Relaxed structures from a DFT study of the etch step HCl(g) → Cl (on 3 W) + H (on 3 W) (HCl breaking its H-Cl bond) on bare W(110)

They can include metastable forms and reference structures, such as a clean host or a free molecule. Learned potentials proposed many of the starting structures, and made any amorphous part.

A slab (ClHW64), relaxed in r2SCAN+rVV10 with the first 32 atoms held:
66
Lattice="10.9511 0 0 -3.6504 10.3248 0 0 0 22.5" pbc="T T F"
W 0.913 1.291 6
W 3.65 1.291 6
W 6.388 1.291 6
W 9.126 1.291 6
W 0 3.872 6
W 2.738 3.872 6
W 5.475 3.872 6
W 8.213 3.872 6
W -0.913 6.453 6
W 1.825 6.453 6
W 4.563 6.453 6
W 7.301 6.453 6
W -1.825 9.034 6
W 0.913 9.034 6
W 3.65 9.034 6
W 6.388 9.034 6
W 0 0 8.235
W 2.738 0 8.235
W 5.476 0 8.235
W 8.213 0 8.235
W -0.913 2.581 8.235
W 1.825 2.581 8.235
W 4.563 2.581 8.235
W 7.301 2.581 8.235
W -1.825 5.162 8.235
W 0.913 5.162 8.235
W 3.65 5.162 8.235
W 6.388 5.162 8.235
W -2.738 7.744 8.235
W 0 7.744 8.235
W 2.738 7.744 8.235
W 5.475 7.744 8.235
W 0.914 1.291 10.481
W 3.65 1.29 10.476
W 6.393 1.291 10.479
W 9.127 1.302 10.467
W -0.001 3.873 10.48
W 2.734 3.873 10.478
W 5.479 3.874 10.473
W 8.214 3.873 10.475
W 1.815 6.45 10.472
W -0.915 6.452 10.476
W 4.559 6.459 10.496
W 7.298 6.453 10.478
W -1.828 9.032 10.472
W 0.914 9.032 10.48
W 3.651 9.034 10.495
W 6.381 9.039 10.485
W 2.729 0.001 12.644
W 5.423 0.04 12.642
W 1.819 2.594 12.64
W 4.568 2.583 12.638
W 7.293 2.574 12.637
W 10.033 2.576 12.636
W 3.63 5.147 12.648
W 0.914 5.173 12.639
W 6.396 5.151 12.649
W 9.12 5.165 12.637
W -2.738 7.747 12.637
W 0.003 7.754 12.642
W -3.643 10.323 12.627
W 8.198 0.019 12.672
W 5.524 7.731 12.694
W 2.682 7.762 12.673
H 5.118 6.023 13.747
Cl 4.186 8.66 14.578
